Relaxed structures: Pm-3m VRh3(110) on Pnma LaGaO3(001)

2 cells of VRh3(110) on 1 of LaGaO3(001), with [1-10] along [100]; the film is strained by +3.1% and +3.0% in the plane and −1.5% along its normal. The learned potential PET-MAD placed the film on the substrate, for up to three pairs of terminations. DFT then relaxed up to 6 Å on each side of the interface, with the rest of the substrate held and the rest of the film rigid, and the same atoms of each slab alone.

The interface (14 Ga, 14 La, 42 O, 30 Rh and 10 V atoms), relaxed in r2SCAN+rVV10:
110
Lattice="5.4908 0 0 0 7.7711 0 0 0 44.8" pbc="T T F"
O 4.547 0.043 6.622
O 4.545 3.844 6.622
O 2.488 5.83 7.231
La 0.047 1.947 7.542
La 5.476 5.832 7.545
Ga 2.943 3.956 7.627
Ga 2.944 7.705 7.628
O 2.627 1.942 7.687
O 1.28 4.029 8.779
O 1.281 7.627 8.783
O 3.949 4.169 9.229
O 3.951 7.482 9.227
O 5.372 1.943 9.955
Ga 0.012 0.014 10.341
La 2.821 1.944 10.309
Ga 0.012 3.873 10.342
La 2.604 5.829 10.325
O 0.125 5.828 10.683
O 1.51 0.305 11.582
O 1.51 3.58 11.581
O 4.265 0.287 11.868
O 4.265 3.599 11.868
O 2.795 5.828 12.72
Ga 2.745 0 13.101
La 0.122 1.943 13.073
Ga 2.745 3.886 13.101
La 5.369 5.828 13.13
O 2.696 1.943 13.483
O 1.226 4.173 14.335
O 1.226 7.484 14.335
O 3.972 4.173 14.623
O 3.972 7.484 14.623
O 5.441 1.943 15.475
La 2.624 5.828 15.828
Ga 0 0 15.857
La 2.867 1.943 15.885
Ga 0 3.886 15.857
O 0.05 5.828 16.238
O 1.519 0.287 17.09
O 1.519 3.599 17.09
O 4.265 0.287 17.378
O 4.265 3.599 17.378
O 2.795 5.828 18.23
Ga 2.745 0 18.612
La 0.122 1.943 18.583
Ga 2.745 3.886 18.612
La 5.369 5.828 18.64
O 2.696 1.943 18.993
O 1.22 4.145 19.816
O 1.22 7.511 19.816
O 3.966 4.122 20.127
O 3.966 7.535 20.127
O 5.471 1.943 21.107
Ga 0.009 3.901 21.322
Ga 0.009 7.756 21.322
La 2.831 1.943 21.447
La 2.652 5.828 21.364
O 5.488 5.828 21.603
O 1.512 0.117 22.584
O 1.512 3.768 22.584
O 4.283 0.151 22.89
O 4.283 3.734 22.89
O 2.671 5.829 23.805
La 0.141 1.942 23.959
O 2.598 1.942 24.04
La 0.002 5.829 23.974
Ga 2.833 0.009 24.188
Ga 2.833 3.876 24.187
O 0.712 3.935 25.293
O 0.716 7.722 25.293
Rh 4.159 0.015 26.48
Rh 4.157 3.868 26.479
V 1.722 3.894 26.776
V 1.725 7.762 26.777
Rh 2.782 1.943 27.727
Rh 2.789 5.827 27.709
Rh 5.486 1.942 27.855
Rh 5.48 5.827 27.864
V 4.292 0 29.187
Rh 1.394 3.885 29.197
V 4.294 3.884 29.186
Rh 1.393 7.77 29.197
Rh 2.856 1.942 30.442
Rh 2.858 5.827 30.439
Rh 0.094 1.942 30.458
Rh 0.099 5.827 30.46
V 1.486 3.885 31.773
Rh 4.232 3.885 31.773
V 1.486 7.77 31.773
Rh 4.232 7.77 31.773
Rh 0.114 1.942 33.086
Rh 2.859 1.942 33.086
Rh 0.114 5.827 33.086
Rh 2.859 5.827 33.086
Rh 1.485 -0.001 34.365
V 4.236 0.001 34.421
Rh 1.485 3.885 34.365
V 4.236 3.887 34.421
Rh 0.1 1.939 35.678
Rh 2.872 1.943 35.679
Rh 0.1 5.825 35.678
Rh 2.872 5.828 35.679
Rh 4.231 3.884 36.956
Rh 4.231 7.77 36.956
V 1.496 0.004 37.086
V 1.496 3.89 37.086
Rh 0.191 1.944 38.209
Rh 2.792 1.939 38.212
Rh 0.191 5.83 38.209
Rh 2.792 5.824 38.212

The strained slab of Pm-3m VRh3(110) alone (30 Rh and 10 V atoms), relaxed in r2SCAN+rVV10:
40
Lattice="5.4908 0 0 0 7.7711 0 0 0 25.6" pbc="T T F"
Rh 4.124 -0.001 7.045
Rh 4.139 3.885 7.045
V 1.386 0.001 7.154
V 1.4 3.887 7.154
Rh 0.051 1.938 8.063
Rh 2.722 1.946 8.062
Rh 0.051 5.833 8.063
Rh 2.722 5.823 8.061
Rh 1.391 0 9.488
V 4.145 0.002 9.482
Rh 1.379 3.885 9.488
V 4.129 3.886 9.483
Rh 0.007 1.942 10.78
Rh 2.767 1.944 10.78
Rh 0.007 5.829 10.78
Rh 2.767 5.827 10.78
V 1.389 0 12.108
Rh 4.134 0 12.108
V 1.389 3.886 12.108
Rh 4.134 3.886 12.108
Rh 0.016 1.943 13.421
Rh 2.761 1.943 13.421
Rh 0.016 5.829 13.421
Rh 2.761 5.829 13.421
Rh 1.387 0.001 14.7
Rh 1.387 3.886 14.7
V 4.138 0.002 14.756
V 4.138 3.888 14.756
Rh 0.002 1.94 16.013
Rh 2.774 1.944 16.014
Rh 0.002 5.826 16.013
Rh 2.774 5.829 16.014
Rh 4.133 0 17.291
Rh 4.133 3.885 17.291
V 1.399 0.005 17.421
V 1.399 3.891 17.421
Rh 0.093 1.945 18.544
Rh 2.695 1.94 18.547
Rh 0.093 5.831 18.544
Rh 2.695 5.825 18.547

The interface (14 Ga, 14 La, 42 O, 30 Rh and 10 V atoms), relaxed in r2SCAN+rVV10:
110
Lattice="5.4908 0 0 0 7.7711 0 0 0 44.8" pbc="T T F"
O 0.704 3.737 6.589
O 4.388 7.751 6.563
O 2.873 5.605 7.249
La 5.369 1.809 7.605
Ga 2.332 3.85 7.551
La 5.309 5.69 7.551
Ga 2.888 7.601 7.616
O 2.819 2.04 7.75
O 1.222 7.546 8.46
O 4.173 4.099 9.102
O 1.477 4.109 9.2
O 3.905 7.564 9.26
O 0.019 1.887 10.025
La 2.812 2.017 10.338
Ga 5.462 0.005 10.446
Ga 0.026 3.872 10.416
La 2.698 5.786 10.376
O 0.095 5.875 10.741
O 1.559 0.274 11.571
O 1.473 3.578 11.738
O 4.265 0.287 11.929
O 4.265 3.599 11.929
O 2.795 5.828 12.78
La 0.122 1.943 13.134
Ga 2.745 0 13.162
Ga 2.745 3.886 13.162
La 5.369 5.828 13.191
O 2.696 1.943 13.544
O 1.226 4.173 14.395
O 1.226 7.484 14.395
O 3.972 4.173 14.684
O 3.972 7.484 14.684
O 5.441 1.943 15.536
Ga 0 0 15.917
La 2.867 1.943 15.946
Ga 0 3.886 15.917
La 2.624 5.828 15.889
O 0.05 5.828 16.299
O 1.519 0.287 17.151
O 1.519 3.599 17.151
O 4.265 0.287 17.439
O 4.265 3.599 17.439
O 2.795 5.828 18.291
La 0.122 1.943 18.644
Ga 2.745 0 18.672
Ga 2.745 3.886 18.672
La 5.369 5.828 18.701
O 2.696 1.943 19.054
O 1.22 4.145 19.876
O 1.219 7.512 19.875
O 3.966 4.123 20.188
O 3.966 7.534 20.188
O 5.469 1.943 21.168
Ga 0.01 3.901 21.383
La 2.653 5.829 21.425
Ga 0.01 7.756 21.383
La 2.833 1.943 21.508
O 0 5.829 21.663
O 1.513 0.119 22.643
O 1.513 3.767 22.643
O 4.285 0.149 22.952
O 4.285 3.738 22.952
O 2.666 5.829 23.867
La 0.142 1.943 24.019
La 0.006 5.828 24.036
O 2.602 1.943 24.101
Ga 2.835 0.009 24.248
Ga 2.835 3.877 24.249
O 0.72 3.934 25.354
O 0.719 7.723 25.353
Rh 4.162 0.015 26.541
Rh 4.163 3.869 26.541
V 1.729 3.895 26.837
V 1.727 7.763 26.837
Rh 2.786 1.943 27.787
Rh 2.794 5.829 27.77
Rh 0 1.942 27.915
Rh 5.485 5.829 27.924
V 4.298 0.001 29.247
V 4.297 3.885 29.247
Rh 1.399 0 29.257
Rh 1.398 3.885 29.257
Rh 0.099 1.942 30.518
Rh 2.861 1.942 30.502
Rh 0.104 5.828 30.52
Rh 2.863 5.828 30.5
V 1.491 0 31.833
Rh 4.237 0 31.833
V 1.491 3.885 31.833
Rh 4.237 3.885 31.833
Rh 0.118 1.942 33.146
Rh 2.864 1.942 33.146
Rh 0.118 5.828 33.146
Rh 2.864 5.828 33.146
Rh 1.49 0 34.425
Rh 1.49 3.886 34.425
V 4.241 0.002 34.481
V 4.241 3.887 34.481
Rh 0.105 1.94 35.738
Rh 2.877 1.943 35.739
Rh 0.105 5.825 35.738
Rh 2.877 5.829 35.739
Rh 4.236 3.885 37.016
Rh 4.236 7.77 37.016
V 1.501 0.005 37.146
V 1.501 3.89 37.146
Rh 0.196 1.944 38.269
Rh 2.797 1.939 38.273
Rh 0.196 5.83 38.269
Rh 2.797 5.825 38.273

The interface (14 Ga, 14 La, 42 O, 30 Rh and 10 V atoms), relaxed in r2SCAN+rVV10:
110
Lattice="5.4908 0 0 0 7.7711 0 0 0 46.08" pbc="T T F"
O 4.547 0.043 7.119
O 4.545 3.844 7.119
O 2.488 5.83 7.728
La 0.047 1.947 8.038
La 5.476 5.832 8.042
Ga 2.943 3.956 8.124
Ga 2.944 7.705 8.124
O 2.627 1.942 8.183
O 1.28 4.029 9.276
O 1.281 7.627 9.279
O 3.949 4.169 9.725
O 3.951 7.482 9.723
O 5.372 1.943 10.452
Ga 0.012 0.014 10.838
La 2.821 1.944 10.806
Ga 0.012 3.873 10.839
La 2.604 5.829 10.821
O 0.125 5.828 11.179
O 1.51 0.305 12.078
O 1.51 3.58 12.078
O 4.265 0.287 12.364
O 4.265 3.599 12.364
O 2.795 5.828 13.216
Ga 2.745 0 13.598
La 0.122 1.943 13.569
Ga 2.745 3.886 13.598
La 5.369 5.828 13.626
O 2.696 1.943 13.979
O 1.226 4.173 14.831
O 1.226 7.484 14.831
O 3.972 4.173 15.12
O 3.972 7.484 15.12
O 5.441 1.943 15.971
La 2.624 5.828 16.325
Ga 0 0 16.353
La 2.867 1.943 16.381
Ga 0 3.886 16.353
O 0.05 5.828 16.735
O 1.519 0.287 17.586
O 1.519 3.599 17.586
O 4.265 0.287 17.875
O 4.265 3.599 17.875
O 2.795 5.828 18.726
Ga 2.745 0 19.108
La 0.122 1.943 19.08
Ga 2.745 3.886 19.108
La 5.369 5.828 19.137
O 2.696 1.943 19.49
O 1.219 4.191 20.303
O 1.304 7.456 20.409
O 4.062 7.649 20.535
O 3.962 3.982 20.651
O 0.278 1.935 21.585
La 2.735 5.876 21.771
La 2.816 1.993 21.875
Ga 0.038 3.872 21.858
Ga 5.489 7.753 21.88
O 5.239 5.807 22.058
O 1.612 4.131 23.027
O 4.128 0.426 23.233
O 1.324 7.537 23.328
O 4.405 3.473 23.483
O 3.29 5.889 24.183
O 2.211 2.041 24.328
Ga 2.823 3.8 24.523
La 0.132 5.577 24.542
Ga 2.792 7.688 24.529
La 5.456 1.665 24.893
O 0.335 3.707 26.179
Rh 2.883 5.469 26.237
O 0.287 7.326 26.208
Rh 2.741 1.517 26.316
Rh 4.145 3.532 27.549
V 1.588 3.616 27.508
V 1.594 7.442 27.5
Rh 4.148 7.441 27.598
Rh 0.096 1.626 28.798
Rh 2.886 1.622 28.837
Rh 0.038 5.489 28.841
Rh 2.76 5.484 28.769
Rh 1.466 3.549 30.118
V 4.285 3.539 30.072
Rh 1.457 7.442 30.11
V 4.308 7.455 30.087
Rh 0.136 1.609 31.424
Rh 2.863 1.605 31.437
Rh 0.158 5.499 31.434
Rh 2.899 5.496 31.41
V 1.519 3.553 32.732
Rh 4.264 3.553 32.732
V 1.519 7.439 32.732
Rh 4.264 7.439 32.732
Rh 2.881 1.61 34.011
Rh 2.881 5.495 34.011
Rh 0.132 1.61 34.055
Rh 0.132 5.495 34.055
Rh 1.519 3.553 35.283
Rh 1.519 7.438 35.283
V 4.289 3.554 35.4
V 4.289 7.44 35.4
Rh 2.966 1.606 36.595
Rh 2.966 5.492 36.595
Rh 0.161 1.608 36.748
Rh 0.161 5.493 36.748
V 1.548 3.557 37.735
V 1.548 7.443 37.735
Rh 4.163 3.55 37.899
Rh 4.163 7.436 37.899
Rh 1.986 1.616 38.992
Rh 1.986 5.502 38.992

The strained slab of Pm-3m VRh3(110) alone (30 Rh and 10 V atoms), relaxed in r2SCAN+rVV10:
40
Lattice="5.4908 0 0 0 7.7711 0 0 0 25.6" pbc="T T F"
Rh 1.872 1.634 6.53
Rh 1.872 5.52 6.53
Rh 4.2 3.576 7.635
Rh 4.2 7.462 7.635
V 1.586 3.576 7.782
V 1.586 7.462 7.782
Rh 0.175 1.633 8.801
Rh 0.175 5.519 8.801
Rh 2.963 1.634 8.903
Rh 2.963 5.519 8.903
V 4.289 3.577 10.126
V 4.289 7.462 10.126
Rh 1.51 3.576 10.218
Rh 1.51 7.462 10.218
Rh 0.144 1.633 11.484
Rh 2.894 1.633 11.494
Rh 0.144 5.519 11.484
Rh 2.894 5.519 11.494
V 1.52 3.576 12.803
Rh 4.265 3.576 12.803
V 1.52 7.462 12.803
Rh 4.265 7.462 12.803
Rh 0.132 1.633 14.127
Rh 2.882 1.633 14.083
Rh 0.132 5.519 14.127
Rh 2.882 5.519 14.083
Rh 1.519 3.576 15.355
Rh 1.519 7.462 15.355
V 4.29 3.578 15.471
V 4.29 7.463 15.471
Rh 2.967 1.629 16.666
Rh 2.967 5.515 16.666
Rh 0.161 1.631 16.82
Rh 0.161 5.516 16.82
V 1.549 3.581 17.807
V 1.549 7.466 17.807
Rh 4.164 3.573 17.971
Rh 4.164 7.459 17.971
Rh 1.987 1.639 19.064
Rh 1.987 5.525 19.064
